Relaxed structures from a DFT study of interstitial O next to interstitial O in La2O3 (P-3m1)

They can include metastable forms and reference structures, such as a clean host or a free molecule. Learned potentials proposed many of the starting structures, and made any amorphous part.

A periodic cell (La48O74), relaxed in HSE06:
122
Lattice="0 13.5758 0 11.757 -6.7879 0 0 -6.7879 -12.2783" pbc="T T T"
O 9.836 -7.912 -11.365
O 3.941 -4.533 -11.388
O 7.853 -4.524 -11.385
O 1.98 -1.101 -11.393
O 5.866 -1.142 -11.387
O 9.764 -1.133 -11.39
O 0.005 2.24 -11.36
O 7.843 2.239 -11.384
O 3.958 2.339 -11.427
O 11.74 -11.29 -11.347
O 6.051 -7.958 -11.278
O 1.811 5.664 -11.243
La 5.892 -5.682 -10.757
La 7.912 -9.1 -10.702
La 9.793 -5.659 -10.705
La 1.968 -5.627 -10.718
La 3.919 -2.265 -10.736
La 7.817 -2.272 -10.725
La 11.688 -2.29 -10.699
La 0.037 -2.241 -10.717
La 5.882 1.131 -10.706
La 9.799 1.117 -10.72
La 2.004 1.168 -10.732
La 3.944 4.628 -10.649
O 9.775 -10.205 -9.187
O 3.963 -6.797 -9.245
O 1.988 -3.375 -9.243
O 5.882 -3.395 -9.203
O 9.772 -3.404 -9.214
O 0.015 0.012 -9.183
O 3.922 0.05 -9.249
O 7.797 -0.014 -9.203
O 11.646 0.025 -9.155
O 1.996 3.365 -9.179
O 5.865 3.36 -9.173
O 7.904 -6.735 -9.143
La 9.762 -7.888 -7.713
La 3.925 -4.5 -7.702
La 7.838 -4.524 -7.699
La 1.943 -1.125 -7.703
La 5.901 -1.125 -7.704
La 9.794 -1.128 -7.694
La 0.012 2.237 -7.687
La 11.703 2.241 -7.737
La 3.922 2.274 -7.715
La 7.811 2.266 -7.682
La 1.941 5.624 -7.734
La 5.883 5.675 -7.691
O 11.724 -9.045 -7.084
O 11.753 -2.28 -7.056
O 3.925 -2.237 -7.061
O 3.924 4.551 -7.068
O 1.96 7.9 -7.111
O 5.863 -5.639 -7.024
O 9.8 -5.635 -7.016
O 7.839 -2.264 -7.025
O 1.969 1.114 -7.025
O 5.867 1.119 -7.023
O 9.749 1.122 -7.03
O 7.816 4.53 -7.034
O 9.742 -7.885 -5.278
O 1.922 -1.155 -5.256
O 11.71 2.231 -5.342
O 3.916 2.301 -5.296
O 1.961 5.619 -5.304
O 3.89 -4.505 -5.24
O 7.826 -4.519 -5.229
O 5.91 -1.132 -5.248
O 9.807 -1.134 -5.248
O 0 2.249 -5.249
O 7.827 2.269 -5.237
O 5.856 5.683 -5.247
La 11.664 -9.042 -4.692
La 1.926 7.856 -4.708
La 5.863 -5.641 -4.597
La 9.787 -5.639 -4.591
La 7.862 -2.259 -4.596
La 3.944 -2.196 -4.623
La 1.985 1.125 -4.599
La 5.842 1.145 -4.599
La 9.786 1.133 -4.607
La 0.01 4.502 -4.6
La 3.915 4.503 -4.606
La 7.805 4.53 -4.593
O 1.484 9.909 -3.399
O 3.919 0.114 -3.252
O 9.827 -3.391 -3.076
O 1.96 3.431 -3.114
O 5.861 3.421 -3.103
O 9.774 3.403 -3.101
O 0.017 6.77 -3.08
O 7.839 6.786 -3.062
O 11.754 -6.788 -3.018
O 5.883 -3.388 -2.988
O 7.849 -0.041 -3.031
O 3.94 6.852 -2.999
O 2.52 10.563 -2.66
La 6.03 -1.082 -1.556
La 9.834 -1.127 -1.55
La 7.875 2.286 -1.565
La 5.879 5.629 -1.554
La 1.979 5.67 -1.56
La 9.776 5.664 -1.558
La 7.85 -4.536 -1.547
La 11.722 -4.474 -1.548
La 1.813 -0.984 -1.471
La 3.936 2.223 -1.537
La 11.734 2.236 -1.509
La 4.012 8.961 -1.53
O 9.805 -5.655 -0.89
O 7.91 -2.282 -0.882
O 9.802 1.125 -0.888
O 5.961 1.182 -0.919
O 1.901 1.254 -0.861
O 0.026 4.55 -0.877
O 3.917 4.501 -0.905
O 7.831 4.523 -0.896
O 11.712 4.505 -0.875
O 1.988 7.945 -0.9
O 5.925 7.88 -0.864
O 3.938 -2.078 -0.79
O 3.954 -0.677 -0.422

A periodic cell (La48O74, charge -2), relaxed in HSE06:
122
Lattice="0 13.5758 0 11.757 -6.7879 0 0 -6.7879 -12.2783" pbc="T T T"
O 3.893 -6.784 -12.26
O 9.815 -7.936 -11.385
O 7.799 -4.544 -11.381
O 1.946 -1.093 -11.388
O 5.88 -1.105 -11.388
O 9.715 -1.112 -11.352
O 7.844 2.245 -11.403
O 3.926 2.276 -11.354
O 6.02 -8.026 -11.32
O 11.71 -4.551 -11.331
O 0.005 -4.521 -11.343
O 3.94 -4.337 -11.268
O 1.794 5.597 -11.165
La 2.071 -5.669 -10.791
La 5.763 -5.745 -10.844
La 3.922 4.647 -10.827
La 7.909 -9.105 -10.708
La 9.727 -5.688 -10.696
La 0.027 -2.265 -10.72
La 7.786 -2.299 -10.721
La 11.619 -2.288 -10.663
La 3.912 -2.149 -10.701
La 9.816 1.133 -10.71
La 1.958 1.17 -10.708
La 5.886 1.165 -10.707
O 9.805 -10.203 -9.201
O 3.98 -6.799 -9.202
O 7.926 -6.83 -9.189
O 9.71 -3.415 -9.228
O 1.945 -3.319 -9.167
O 0.014 -0.017 -9.164
O 3.921 0.043 -9.205
O 5.951 3.324 -9.162
O 5.927 -3.297 -9.136
O 7.796 0.033 -9.141
O 11.607 0.008 -9.145
O 1.933 3.286 -9.12
La 3.958 -4.513 -7.75
La 1.958 5.588 -7.781
La 9.789 -7.914 -7.695
La 7.846 -4.504 -7.712
La 1.948 -1.153 -7.668
La 5.924 -1.116 -7.682
La 9.795 -1.101 -7.678
La 0.028 2.221 -7.681
La 3.917 2.247 -7.694
La 7.824 2.261 -7.663
La 5.888 5.645 -7.727
La 0.002 9.038 -7.72
O 5.912 -5.665 -7.089
O 11.741 -2.291 -7.086
O 3.932 4.505 -7.078
O 1.973 7.873 -7.145
O 11.743 -9.057 -7.032
O 9.803 -5.661 -7.033
O 7.852 -2.253 -6.998
O 3.949 -2.243 -7.041
O 1.968 1.098 -6.981
O 5.879 1.142 -6.975
O 9.798 1.15 -6.994
O 7.839 4.525 -7.023
O 3.96 -4.565 -5.376
O 1.965 5.583 -5.371
O 9.78 -7.917 -5.259
O 7.849 -4.52 -5.271
O 9.825 -1.131 -5.26
O 0.005 2.248 -5.253
O 5.864 5.661 -5.293
O 0.049 9.041 -5.258
O 1.968 -1.162 -5.224
O 5.926 -1.103 -5.23
O 3.915 2.25 -5.228
O 7.852 2.279 -5.213
La 1.985 7.811 -4.736
La 11.719 -9.033 -4.604
La 9.796 -5.665 -4.597
La 5.896 -5.646 -4.637
La 3.995 -2.263 -4.644
La 7.861 -2.256 -4.564
La 1.959 1.108 -4.553
La 9.825 1.121 -4.581
La 5.896 1.154 -4.554
La 0.022 4.509 -4.617
La 3.921 4.497 -4.594
La 7.805 4.547 -4.595
O 2.434 9.835 -3.432
O 5.898 -3.471 -3.152
O 11.67 -6.744 -3.102
O 9.778 -3.383 -3.077
O 3.916 0.019 -3.084
O 7.95 0.018 -3.124
O 1.909 3.481 -3.139
O 5.904 3.468 -3.132
O 0.028 6.742 -3.116
O 3.887 6.734 -3.105
O 7.822 6.787 -3.108
O 9.839 3.401 -3.039
O 1.465 10.574 -2.685
La 7.807 -4.516 -1.565
La 11.665 -4.465 -1.572
La 9.757 -1.13 -1.557
La 7.903 2.298 -1.582
La 1.943 5.647 -1.569
La 5.869 5.62 -1.561
La 5.739 -1.08 -1.461
La 11.708 2.278 -1.454
La 9.81 5.677 -1.533
La 3.942 8.939 -1.541
La 3.918 2.165 -1.437
La 2.045 -0.995 -1.334
O 3.89 -2.439 -0.988
O 6.014 1.205 -1.012
O 9.77 -5.645 -0.886
O 7.813 -2.263 -0.935
O 11.738 -2.237 -0.883
O 9.78 1.111 -0.858
O 1.812 1.303 -0.94
O 3.91 4.524 -0.903
O 7.835 4.533 -0.9
O 1.927 7.928 -0.882
O 5.897 7.885 -0.892
O 11.691 4.567 -0.764

A periodic cell (La48O74, charge -4), relaxed in HSE06:
122
Lattice="0 13.5758 0 11.757 -6.7879 0 0 -6.7879 -12.2783" pbc="T T T"
O 10.042 -10.608 -12.274
O 5.889 -7.935 -11.377
O 9.773 -7.829 -11.373
O 3.935 -4.533 -11.382
O 7.826 -4.539 -11.39
O 11.745 -4.513 -11.392
O 1.961 -1.118 -11.377
O 5.863 -1.138 -11.373
O 3.899 2.259 -11.385
O 2.023 5.588 -11.366
O 9.641 -1.184 -11.342
O 7.718 2.145 -11.335
La 7.916 -9.132 -10.773
La 11.67 -9.022 -10.815
La 1.944 -5.742 -10.817
La 11.72 -2.182 -10.768
La 9.949 1.207 -10.76
La 5.875 -5.684 -10.726
La 9.801 -5.614 -10.704
La 3.897 -2.276 -10.714
La 7.778 -2.285 -10.705
La 1.912 1.143 -10.725
La 5.829 1.089 -10.704
La 3.955 4.505 -10.719
O 0.182 -4.425 -10.172
O 3.929 -6.816 -9.262
O 11.737 -6.749 -9.26
O 7.823 -6.763 -9.174
O 5.893 -3.415 -9.181
O 9.781 -3.42 -9.179
O 3.9 0.017 -9.165
O 1.926 3.341 -9.184
O 5.851 3.377 -9.183
O 9.537 -9.993 -9.114
O 7.743 -0.078 -9.086
O 0.003 6.456 -9.114
O 2.367 -3.157 -9.027
La 0.027 9.089 -7.764
La 9.753 -7.936 -7.686
La 3.938 -4.463 -7.694
La 7.84 -4.549 -7.659
La 11.743 -4.543 -7.662
La 2.035 -1.151 -7.696
La 9.807 -1.138 -7.721
La 3.897 2.245 -7.691
La 7.831 2.285 -7.718
La 1.901 5.637 -7.716
La 5.846 5.648 -7.723
La 5.938 -1.116 -7.647
O 0.006 -2.249 -7.079
O 9.832 1.172 -7.134
O 3.866 4.497 -7.083
O 1.952 7.94 -7.102
O 5.891 -5.668 -7.032
O 9.79 -5.669 -7.036
O 7.855 -2.304 -6.988
O 11.743 -2.333 -6.959
O 1.936 1.143 -6.997
O 5.868 1.143 -7.013
O 7.786 4.551 -6.99
O 4.019 -2.229 -6.923
O 5.778 5.623 -5.358
O 2.011 -1.157 -5.291
O 9.811 -1.061 -5.322
O 3.929 2.251 -5.268
O 7.861 2.251 -5.284
O 1.942 5.698 -5.293
O 9.791 -7.933 -5.202
O 3.907 -4.514 -5.25
O 7.845 -4.547 -5.179
O 5.931 -1.104 -5.198
O 0.008 9.062 -5.245
O 11.722 -4.566 -5.147
La 5.86 -5.718 -4.587
La 3.951 -2.254 -4.558
La 11.747 -2.256 -4.56
La 0.045 -2.247 -4.595
La 7.896 -2.243 -4.565
La 1.966 1.108 -4.563
La 5.901 1.149 -4.591
La 9.812 1.15 -4.619
La 3.859 4.51 -4.634
La 7.762 4.545 -4.585
La 1.957 7.943 -4.622
La 9.77 -5.695 -4.517
O 7.43 6.55 -3.255
O 9.795 -3.062 -3.167
O 0.261 -0.19 -3.167
O 2.054 3.472 -3.195
O 3.946 0.017 -3.098
O 7.871 0.053 -3.097
O 5.898 3.377 -3.116
O 0.017 6.814 -3.102
O 3.905 6.809 -3.1
O 1.974 10.157 -3.108
O 5.868 -3.367 -3.019
O 9.817 3.354 -3.021
O 9.616 -5.756 -2.11
La 5.843 -1.111 -1.562
La 11.753 2.22 -1.576
La 3.968 2.304 -1.577
La 7.885 2.251 -1.556
La 2.02 5.679 -1.576
La 5.901 5.669 -1.568
La 3.922 9.078 -1.555
La 11.606 -4.6 -1.521
La 7.854 -4.44 -1.463
La 9.835 -1.212 -1.513
La 1.882 -1.049 -1.508
La 9.885 5.629 -1.465
O 3.908 -2.247 -0.905
O 7.774 -2.194 -0.916
O 5.898 1.135 -0.896
O 9.809 1.119 -0.889
O 2.079 1.249 -0.946
O 3.934 4.531 -0.908
O 7.837 4.512 -0.904
O 0.156 4.578 -0.938
O 1.971 7.933 -0.891
O 5.862 7.927 -0.899
O 0.025 11.222 -0.908
O 11.512 -6.362 -0.008

A periodic cell (La48O74), relaxed in DD-r2SCAN (22.5% exact exchange):
122
Lattice="0 13.59 0 11.7693 -6.795 0 0 -6.795 -12.2225" pbc="T T T"
O 3.968 2.34 -11.366
O 11.757 -11.302 -11.287
O 9.848 -7.921 -11.308
O 3.949 -4.541 -11.326
O 7.866 -4.531 -11.33
O 1.987 -1.105 -11.332
O 5.878 -1.145 -11.327
O 9.781 -1.136 -11.332
O 0.009 2.241 -11.305
O 7.856 2.24 -11.329
O 6.058 -7.974 -11.219
O 1.82 5.664 -11.177
La 5.902 -5.694 -10.7
La 9.807 -5.666 -10.652
La 1.974 -5.637 -10.656
La 3.929 -2.271 -10.677
La 7.832 -2.278 -10.668
La 0.038 -2.244 -10.657
La 9.815 1.116 -10.664
La 2.006 1.166 -10.675
La 7.922 -9.11 -10.645
La 11.707 -2.294 -10.64
La 5.897 1.13 -10.649
La 3.952 4.626 -10.584
O 3.971 -6.799 -9.193
O 1.992 -3.383 -9.191
O 5.895 -3.404 -9.158
O 9.783 -3.41 -9.169
O 3.932 0.042 -9.195
O 7.816 -0.012 -9.159
O 9.794 -10.214 -9.144
O 7.906 -6.748 -9.104
O 0.02 0.014 -9.144
O 11.672 0.02 -9.116
O 1.997 3.361 -9.138
O 5.882 3.36 -9.131
La 9.778 -7.899 -7.682
La 3.934 -4.511 -7.668
La 7.849 -4.529 -7.664
La 1.953 -1.13 -7.669
La 5.908 -1.129 -7.668
La 9.807 -1.13 -7.661
La 0.015 2.238 -7.656
La 11.726 2.245 -7.703
La 3.931 2.27 -7.677
La 1.946 5.627 -7.705
La 5.896 5.679 -7.66
La 7.828 2.265 -7.649
O 11.741 -9.053 -7.054
O 1.968 7.902 -7.08
O 5.876 -5.649 -6.989
O 9.813 -5.643 -6.988
O 7.85 -2.267 -6.993
O 11.767 -2.284 -7.028
O 3.933 -2.245 -7.028
O 1.974 1.114 -6.993
O 5.881 1.118 -6.99
O 9.769 1.122 -6.999
O 3.933 4.55 -7.043
O 7.832 4.532 -7.004
O 11.732 2.234 -5.31
O 3.926 2.296 -5.259
O 1.968 5.615 -5.277
O 9.756 -7.894 -5.249
O 3.9 -4.516 -5.205
O 7.837 -4.524 -5.194
O 1.929 -1.158 -5.223
O 5.917 -1.136 -5.214
O 9.821 -1.137 -5.217
O 0.003 2.251 -5.219
O 7.843 2.27 -5.204
O 5.868 5.683 -5.218
La 11.682 -9.049 -4.66
La 1.936 7.854 -4.676
La 5.873 -5.652 -4.565
La 9.802 -5.647 -4.561
La 7.873 -2.261 -4.565
La 3.949 -2.206 -4.589
La 1.987 1.124 -4.568
La 5.859 1.143 -4.567
La 9.806 1.133 -4.577
La 0.012 4.506 -4.574
La 3.924 4.506 -4.576
La 7.82 4.534 -4.565
O 1.508 9.922 -3.393
O 3.924 0.097 -3.214
O 9.838 -3.392 -3.058
O 1.964 3.426 -3.091
O 5.875 3.418 -3.083
O 9.8 3.409 -3.083
O 0.026 6.778 -3.068
O 5.881 -3.389 -2.97
O -0.001 0.003 -3.012
O 7.862 -0.034 -3.022
O 3.944 6.843 -2.993
O 7.849 6.791 -3.048
O 2.522 10.573 -2.625
La 6.031 -1.084 -1.551
La 7.887 2.286 -1.563
La 1.987 5.672 -1.553
La 9.792 5.668 -1.554
La 7.864 -4.541 -1.543
La 11.74 -4.476 -1.542
La 9.846 -1.129 -1.546
La 1.825 -0.98 -1.463
La 3.943 2.219 -1.53
La 11.755 2.242 -1.509
La 5.889 5.631 -1.549
La 4.021 8.973 -1.52
O 9.82 -5.663 -0.889
O 7.919 -2.284 -0.884
O 9.819 1.126 -0.889
O 5.972 1.179 -0.917
O 1.905 1.257 -0.853
O 3.926 4.502 -0.9
O 7.845 4.526 -0.895
O 11.733 4.512 -0.875
O 0.028 4.556 -0.873
O 5.936 7.886 -0.863
O 1.997 7.952 -0.898
O 3.942 -2.07 -0.777
O 3.961 -0.668 -0.4

A periodic cell (La48O74, charge -2), relaxed in DD-r2SCAN (22.5% exact exchange):
122
Lattice="0 13.59 0 11.7693 -6.795 0 0 -6.795 -12.2225" pbc="T T T"
O 3.901 -6.792 -12.201
O 6.03 -8.035 -11.262
O 9.827 -7.944 -11.326
O 11.726 -4.559 -11.274
O 0.005 -4.525 -11.284
O 7.814 -4.548 -11.326
O 1.951 -1.096 -11.327
O 5.892 -1.107 -11.33
O 9.732 -1.115 -11.293
O 7.854 2.245 -11.346
O 3.934 2.277 -11.298
O 3.95 -4.342 -11.208
O 1.801 5.606 -11.095
La 5.777 -5.75 -10.785
La 3.93 4.649 -10.768
La 7.916 -9.115 -10.652
La 2.075 -5.669 -10.727
La 0.029 -2.268 -10.662
La 7.8 -2.3 -10.666
La 9.827 1.131 -10.655
La 1.964 1.171 -10.653
La 5.895 1.165 -10.653
La 9.743 -5.694 -10.641
La 11.642 -2.294 -10.603
La 3.921 -2.156 -10.642
O 9.816 -10.214 -9.152
O 9.728 -3.423 -9.177
O 3.931 0.042 -9.156
O 3.988 -6.806 -9.149
O 7.922 -6.831 -9.146
O 1.951 -3.334 -9.128
O 5.934 -3.314 -9.098
O 0.011 -0.016 -9.123
O 7.815 0.03 -9.103
O 11.632 0.012 -9.102
O 1.941 3.295 -9.087
O 5.953 3.334 -9.122
La 1.962 5.595 -7.757
La 9.804 -7.926 -7.662
La 3.965 -4.521 -7.719
La 7.852 -4.513 -7.679
La 0.024 2.223 -7.65
La 3.925 2.25 -7.663
La 5.896 5.65 -7.696
La 0.007 9.045 -7.69
La 1.956 -1.152 -7.637
La 5.929 -1.116 -7.649
La 9.805 -1.106 -7.647
La 7.839 2.263 -7.628
O 5.919 -5.674 -7.051
O 11.753 -2.295 -7.059
O 1.978 7.878 -7.116
O 11.76 -9.067 -7.006
O 9.813 -5.67 -7
O 7.86 -2.256 -6.969
O 3.955 -2.245 -7.013
O 1.97 1.101 -6.954
O 9.811 1.149 -6.963
O 3.938 4.509 -7.046
O 7.852 4.529 -6.991
O 5.891 1.144 -6.947
O 3.965 -4.57 -5.344
O 1.967 5.582 -5.342
O 5.875 5.663 -5.259
O 9.797 -7.926 -5.227
O 7.857 -4.526 -5.235
O 1.975 -1.163 -5.199
O 5.932 -1.105 -5.204
O 9.835 -1.133 -5.229
O 0.004 2.249 -5.221
O 3.922 2.25 -5.202
O 7.865 2.281 -5.179
O 0.052 9.048 -5.228
La 1.989 7.811 -4.709
La 11.742 -9.045 -4.575
La 5.899 -5.657 -4.607
La 9.805 -5.67 -4.567
La 3.999 -2.264 -4.61
La 9.841 1.123 -4.553
La 0.021 4.511 -4.591
La 3.927 4.498 -4.568
La 7.822 4.552 -4.564
La 7.867 -2.257 -4.535
La 1.965 1.109 -4.522
La 5.904 1.153 -4.522
O 2.422 9.843 -3.426
O 11.703 -6.758 -3.076
O 5.9 -3.464 -3.128
O 9.791 -3.387 -3.063
O 3.92 0.018 -3.075
O 7.945 0.011 -3.103
O 1.921 3.475 -3.118
O 5.907 3.462 -3.107
O 3.895 6.743 -3.094
O 0.03 6.754 -3.097
O 7.836 6.793 -3.09
O 9.858 3.406 -3.027
O 1.478 10.592 -2.658
La 7.82 -4.523 -1.562
La 11.684 -4.471 -1.566
La 9.771 -1.133 -1.552
La 7.911 2.298 -1.579
La 5.88 5.626 -1.557
La 1.95 5.653 -1.561
La 5.752 -1.084 -1.459
La 11.726 2.276 -1.455
La 9.829 5.679 -1.527
La 3.948 8.954 -1.539
La 3.928 2.172 -1.434
La 2.049 -0.987 -1.325
O 3.895 -2.44 -0.99
O 6.024 1.205 -1.01
O 9.785 -5.653 -0.886
O 7.826 -2.268 -0.931
O 11.754 -2.238 -0.88
O 9.794 1.11 -0.86
O 1.82 1.312 -0.932
O 3.918 4.531 -0.897
O 7.849 4.538 -0.899
O 1.934 7.935 -0.88
O 5.905 7.894 -0.892
O 11.71 4.57 -0.757

A periodic cell (La48O74, charge -4), relaxed in DD-r2SCAN (22.5% exact exchange):
122
Lattice="0 13.59 0 11.7693 -6.795 0 0 -6.795 -12.2225" pbc="T T T"
O 10.04 -10.604 -12.214
O 5.891 -7.945 -11.315
O 9.781 -7.835 -11.308
O 3.937 -4.54 -11.323
O 7.831 -4.546 -11.327
O 11.755 -4.52 -11.33
O 9.646 -1.186 -11.28
O 1.961 -1.119 -11.32
O 5.865 -1.142 -11.314
O 7.722 2.146 -11.273
O 3.899 2.258 -11.324
O 2.024 5.589 -11.303
La 11.681 -9.038 -10.752
La 1.939 -5.749 -10.755
La 7.923 -9.144 -10.718
La 5.877 -5.691 -10.667
La 3.897 -2.281 -10.658
La 11.728 -2.181 -10.715
La 1.914 1.141 -10.667
La 9.949 1.205 -10.706
La 3.955 4.505 -10.66
La 9.807 -5.621 -10.646
La 7.783 -2.287 -10.646
La 5.835 1.088 -10.644
O 0.173 -4.436 -10.145
O 3.925 -6.818 -9.205
O 11.752 -6.765 -9.201
O 9.565 -10.019 -9.069
O 7.829 -6.778 -9.129
O 5.886 -3.417 -9.135
O 9.791 -3.418 -9.134
O 3.9 0.007 -9.12
O 1.93 3.35 -9.138
O 5.859 3.379 -9.138
O 0.003 6.486 -9.068
O 2.335 -3.179 -8.988
O 7.754 -0.07 -9.049
La 9.765 -7.943 -7.652
La 3.934 -4.478 -7.661
La 2.023 -1.153 -7.662
La 9.813 -1.14 -7.687
La 3.899 2.247 -7.655
La 7.838 2.281 -7.686
La 1.906 5.641 -7.68
La 5.856 5.652 -7.689
La 0.024 9.093 -7.732
La 7.845 -4.553 -7.626
La 11.752 -4.546 -7.628
La 5.93 -1.122 -7.615
O 9.838 1.167 -7.093
O 1.951 7.943 -7.06
O 5.893 -5.674 -7.001
O 9.796 -5.673 -7.007
O 0.001 -2.257 -7.04
O 7.855 -2.304 -6.961
O 1.938 1.144 -6.966
O 5.869 1.14 -6.983
O 3.875 4.501 -7.048
O 7.796 4.55 -6.959
O 11.755 -2.332 -6.929
O 4.01 -2.237 -6.895
O 2.004 -1.157 -5.257
O 9.816 -1.07 -5.288
O 7.863 2.249 -5.25
O 5.79 5.63 -5.321
O 1.946 5.697 -5.255
O 9.8 -7.94 -5.177
O 7.85 -4.55 -5.156
O 3.907 -4.522 -5.215
O 5.926 -1.108 -5.168
O 3.931 2.253 -5.233
O 0.005 9.066 -5.21
O 11.732 -4.569 -5.124
La 5.867 -5.719 -4.556
La 0.036 -2.254 -4.565
La 5.902 1.147 -4.561
La 9.818 1.144 -4.588
La 3.871 4.516 -4.601
La 7.778 4.546 -4.554
La 1.956 7.946 -4.591
La 9.777 -5.7 -4.484
La 3.944 -2.258 -4.527
La 11.757 -2.262 -4.53
La 7.895 -2.248 -4.536
La 1.963 1.112 -4.531
O 2.047 3.463 -3.168
O 7.466 6.572 -3.228
O 9.798 -3.093 -3.149
O 0.236 -0.178 -3.148
O 3.942 0.015 -3.078
O 7.871 0.043 -3.079
O 5.901 3.386 -3.096
O 0.01 6.811 -3.083
O 3.915 6.81 -3.081
O 1.972 10.171 -3.087
O 5.876 -3.378 -3.011
O 9.818 3.363 -3.015
O 9.628 -5.761 -2.072
La 5.846 -1.112 -1.556
La 11.763 2.219 -1.57
La 3.966 2.305 -1.572
La 2.018 5.68 -1.571
La 5.904 5.674 -1.559
La 11.621 -4.607 -1.51
La 7.862 -4.448 -1.462
La 9.842 -1.221 -1.502
La 1.878 -1.052 -1.498
La 7.887 2.252 -1.549
La 9.89 5.637 -1.464
La 3.924 9.084 -1.549
O 3.91 -2.252 -0.902
O 7.776 -2.196 -0.913
O 5.902 1.135 -0.893
O 9.815 1.118 -0.886
O 2.079 1.247 -0.943
O 3.936 4.535 -0.902
O 7.84 4.512 -0.897
O 0.155 4.579 -0.937
O 1.97 7.939 -0.89
O 5.864 7.933 -0.894
O 0.02 11.228 -0.908
O 11.53 -6.388 -0.002

A periodic cell (La48O74), relaxed in r2SCAN:
122
Lattice="0 13.632 0 11.8057 -6.816 0 0 -6.816 -12.2535" pbc="T T T"
O 3.962 -4.555 -11.356
O 7.89 -4.547 -11.36
O 1.993 -1.109 -11.36
O 5.896 -1.15 -11.354
O 9.809 -1.139 -11.36
O 7.879 2.246 -11.358
O 3.982 2.348 -11.394
O 11.792 -11.337 -11.315
O 9.879 -7.944 -11.337
O 0.012 2.248 -11.334
O 6.078 -7.999 -11.246
O 1.822 5.685 -11.202
La 7.948 -9.14 -10.669
La 1.98 -5.652 -10.679
La 5.92 -5.712 -10.725
La 9.839 -5.682 -10.679
La 0.038 -2.251 -10.682
La 3.941 -2.277 -10.701
La 7.856 -2.287 -10.693
La 11.74 -2.302 -10.665
La 5.915 1.132 -10.673
La 9.844 1.12 -10.689
La 2.015 1.169 -10.7
La 3.963 4.64 -10.61
O 9.824 -10.247 -9.168
O 3.986 -6.819 -9.219
O 1.999 -3.394 -9.216
O 5.913 -3.415 -9.179
O 9.813 -3.421 -9.196
O 0.02 0.015 -9.166
O 3.944 0.041 -9.221
O 7.84 -0.011 -9.18
O 2.005 3.372 -9.16
O 5.9 3.368 -9.152
O 7.932 -6.768 -9.124
O 11.704 0.023 -9.136
La 9.807 -7.922 -7.705
La 3.948 -4.525 -7.689
La 7.874 -4.544 -7.686
La 1.959 -1.132 -7.691
La 5.926 -1.134 -7.688
La 9.837 -1.132 -7.682
La 0.017 2.244 -7.678
La 3.945 2.278 -7.699
La 7.851 2.271 -7.669
La 11.762 2.251 -7.723
La 1.951 5.643 -7.729
La 5.915 5.696 -7.682
O 11.776 -9.081 -7.073
O 3.946 4.565 -7.062
O 1.975 7.926 -7.1
O 5.895 -5.667 -7.008
O 9.844 -5.659 -7.006
O 3.944 -2.251 -7.045
O 7.876 -2.274 -7.01
O 11.803 -2.292 -7.048
O 1.982 1.117 -7.012
O 5.898 1.119 -7.006
O 9.799 1.127 -7.014
O 7.856 4.545 -7.022
O 9.784 -7.916 -5.264
O 11.771 2.241 -5.32
O 3.939 2.305 -5.274
O 1.974 5.631 -5.293
O 3.915 -4.53 -5.219
O 7.862 -4.538 -5.208
O 1.933 -1.159 -5.237
O 5.934 -1.143 -5.225
O 9.852 -1.139 -5.23
O 0.004 2.258 -5.233
O 7.866 2.275 -5.216
O 5.886 5.701 -5.231
La 11.715 -9.074 -4.671
La 1.945 7.875 -4.688
La 5.894 -5.67 -4.576
La 9.833 -5.663 -4.571
La 7.898 -2.268 -4.575
La 3.957 -2.213 -4.597
La 1.995 1.129 -4.578
La 5.875 1.145 -4.576
La 9.837 1.137 -4.585
La 0.013 4.52 -4.584
La 3.937 4.519 -4.587
La 7.844 4.547 -4.575
O 1.51 9.951 -3.416
O 3.934 0.1 -3.232
O 9.87 -3.403 -3.067
O 1.972 3.439 -3.1
O 5.89 3.429 -3.09
O 9.829 3.422 -3.093
O 0.029 6.797 -3.076
O 7.872 6.811 -3.055
O 11.802 -6.812 -3.018
O 5.902 -3.404 -2.974
O 7.888 -0.037 -3.026
O 3.957 6.863 -3
O 2.533 10.609 -2.616
La 6.052 -1.09 -1.557
La 9.878 -1.131 -1.552
La 7.912 2.292 -1.57
La 5.907 5.646 -1.554
La 1.992 5.689 -1.559
La 9.82 5.686 -1.56
La 7.887 -4.556 -1.549
La 11.774 -4.49 -1.548
La 1.823 -0.98 -1.466
La 3.956 2.229 -1.536
La 11.796 2.25 -1.515
La 4.036 8.995 -1.527
O 9.85 -5.68 -0.891
O 7.946 -2.292 -0.885
O 9.853 1.132 -0.893
O 5.99 1.182 -0.921
O 1.911 1.264 -0.855
O 3.938 4.516 -0.901
O 7.868 4.538 -0.896
O 11.765 4.526 -0.875
O 0.028 4.569 -0.874
O 5.955 7.907 -0.864
O 2.004 7.974 -0.9
O 3.951 -2.082 -0.782
O 3.973 -0.656 -0.404
